Relaxed structures: Cu2ZnBr4

Films of Cu2ZnBr4 with (101) faces were cut to different thicknesses. Each has the bulk's composition, and bare surfaces. Indices refer to the conventional cell of the ordered crystal (I-42m). The in-plane lattice was held at the bulk's, and all atoms relaxed.

Cu2ZnBr4 (I-42m), relaxed in PBEsol (GPAW):
{"group": "I-42m", "cell": {"a": 5.614, "c": 10.947}, "sites": [["Br", "8i", 0.2458, 0.2458, 0.6223], ["Cu", "4d", 0, 0.5, 0.25], ["Zn", "2a", 0, 0, 0]]}

The (101) surface of Cu2ZnBr4 (I-42m), 5.0 Å film, relaxed in HSE06 (VASP):
7
Lattice="5.7876 0 0 -2.8938 6.297 0 0 0 16.7603" pbc="T T F"
Br -1.43 3.275 6.461
Br 1.278 0.746 7.584
Cu 3.128 4.837 7.733
Zn -0.163 2.612 8.38
Cu 3.128 0.386 9.027
Br 1.278 4.478 9.177
Br 4.357 1.949 10.299

The (101) surface of Cu2ZnBr4 (I-42m), 5.0 Å film, relaxed in PBEsol (GPAW):
7
Lattice="5.6134 0 0 -2.8067 6.1513 0 0 0 16.7603" pbc="T T F"
Br -1.435 3.219 6.465
Br 1.275 0.759 7.514
Cu 3.065 4.78 7.809
Zn -0.196 2.552 8.38
Cu 3.065 0.323 8.951
Br 1.275 4.344 9.246
Br 4.179 1.884 10.295

The (101) surface of Cu2ZnBr4 (I-42m), 5.0 Å film, relaxed in r2SCAN (VASP):
7
Lattice="5.6689 0 0 -2.8345 6.2133 0 0 0 16.7603" pbc="T T F"
Br -1.431 3.266 6.471
Br 1.274 0.759 7.52
Cu 3.084 4.817 7.811
Zn -0.184 2.577 8.38
Cu 3.084 0.338 8.949
Br 1.274 4.396 9.24
Br 4.238 1.889 10.289

The (101) surface of Cu2ZnBr4 (I-42m), 10.0 Å film, relaxed in HSE06 (VASP):
14
Lattice="5.7876 0 0 -2.8938 6.297 0 0 0 21.742" pbc="T T F"
Br -1.439 3.172 6.36
Br 1.403 0.712 7.625
Cu 3.222 4.843 7.595
Zn -0.086 2.561 8.224
Br 1.313 4.455 8.972
Cu 2.818 0.147 9.575
Br 4.344 1.99 10.187
Br -1.444 5.846 11.555
Cu -0.076 1.392 12.167
Br 1.313 3.381 12.77
Zn -0.086 5.275 13.518
Br 4.297 0.827 14.117
Cu 3.222 2.993 14.147
Br -1.439 4.664 15.382

The (101) surface of Cu2ZnBr4 (I-42m), 10.0 Å film, relaxed in PBEsol (GPAW):
14
Lattice="5.6134 0 0 -2.8067 6.1513 0 0 0 21.742" pbc="T T F"
Br -1.407 3.295 6.497
Br 1.426 0.921 7.57
Cu 3.326 4.927 7.943
Zn -0.099 2.653 8.363
Br 1.354 4.456 9.161
Cu 2.52 0.069 9.515
Br 4.107 1.935 10.214
Br -1.506 5.719 11.528
Cu -0.286 1.435 12.227
Br 1.354 3.198 12.581
Zn -0.099 5.002 13.379
Cu 3.326 2.727 13.799
Br 4.232 0.582 14.172
Br -1.407 4.359 15.245

The (101) surface of Cu2ZnBr4 (I-42m), 10.0 Å film, relaxed in r2SCAN (VASP):
14
Lattice="5.6689 0 0 -2.8345 6.2133 0 0 0 21.742" pbc="T T F"
Br -1.409 3.218 6.406
Br 1.407 0.796 7.597
Cu 3.243 4.856 7.743
Zn -0.097 2.597 8.287
Br 1.333 4.441 9.068
Cu 2.663 0.116 9.551
Br 4.198 1.969 10.207
Br -1.471 5.763 11.535
Cu -0.171 1.403 12.191
Br 1.333 3.29 12.674
Zn -0.097 5.135 13.455
Cu 3.243 2.875 13.999
Br 4.241 0.722 14.145
Br -1.409 4.514 15.336

The (101) surface of Cu2ZnBr4 (I-42m), 14.9 Å film, relaxed in HSE06 (VASP):
21
Lattice="5.7876 0 0 -2.8938 6.297 0 0 0 26.7237" pbc="T T F"
Br -1.427 3.182 6.286
Br 1.419 0.717 7.549
Cu 3.235 4.852 7.525
Zn -0.076 2.563 8.148
Br 1.326 4.452 8.901
Cu 2.832 0.142 9.499
Br 4.363 1.982 10.109
Br -1.447 5.811 11.467
Cu -0.025 1.417 12.077
Br 1.39 3.34 12.747
Zn -0.026 5.224 13.362
Br 4.284 0.811 13.976
Cu 2.869 2.734 14.647
Br -1.447 4.637 15.257
Br 1.469 2.169 16.614
Cu -0.062 4.009 17.225
Br 1.326 5.996 17.822
Zn 2.817 1.588 18.576
Br -1.475 3.434 19.174
Cu -2.553 5.596 19.199
Br 1.466 0.969 20.438

The (101) surface of Cu2ZnBr4 (I-42m), 14.9 Å film, relaxed in PBEsol (GPAW):
21
Lattice="5.6134 0 0 -2.8067 6.1513 0 0 0 26.7237" pbc="T T F"
Br -1.367 3.266 6.456
Br 1.446 0.858 7.558
Cu 3.344 4.861 7.931
Zn -0.076 2.604 8.325
Br 1.388 4.386 9.172
Cu 2.586 0.031 9.49
Br 4.14 1.91 10.18
Br -1.491 5.64 11.482
Cu -0.081 1.396 12.082
Br 1.36 3.243 12.721
Zn -0.045 5.103 13.362
Br 4.167 0.811 14.002
Cu 2.726 2.659 14.642
Br -1.491 4.566 15.241
Br 1.333 2.145 16.544
Cu -0.221 4.024 17.234
Br 1.388 5.82 17.552
Zn 2.731 1.451 18.399
Cu -2.269 5.346 18.792
Br -1.36 3.197 19.166
Br 1.44 0.789 20.268

The (101) surface of Cu2ZnBr4 (I-42m), 14.9 Å film, relaxed in r2SCAN (VASP):
21
Lattice="5.6689 0 0 -2.8345 6.2133 0 0 0 26.7237" pbc="T T F"
Br -1.372 3.263 6.38
Br 1.429 0.815 7.566
Cu 3.267 4.872 7.747
Zn -0.076 2.614 8.262
Br 1.364 4.441 9.074
Cu 2.691 0.117 9.509
Br 4.213 1.979 10.166
Br -1.474 5.717 11.472
Cu -0.054 1.413 12.077
Br 1.374 3.288 12.733
Zn -0.045 5.155 13.362
Br 4.208 0.808 13.991
Cu 2.78 2.683 14.647
Br -1.474 4.592 15.252
Br 1.378 2.117 16.557
Cu -0.144 3.979 17.214
Br 1.364 5.868 17.649
Zn 2.758 1.481 18.462
Cu -2.402 5.437 18.976
Br -1.406 3.28 19.158
Br 1.462 0.832 20.344
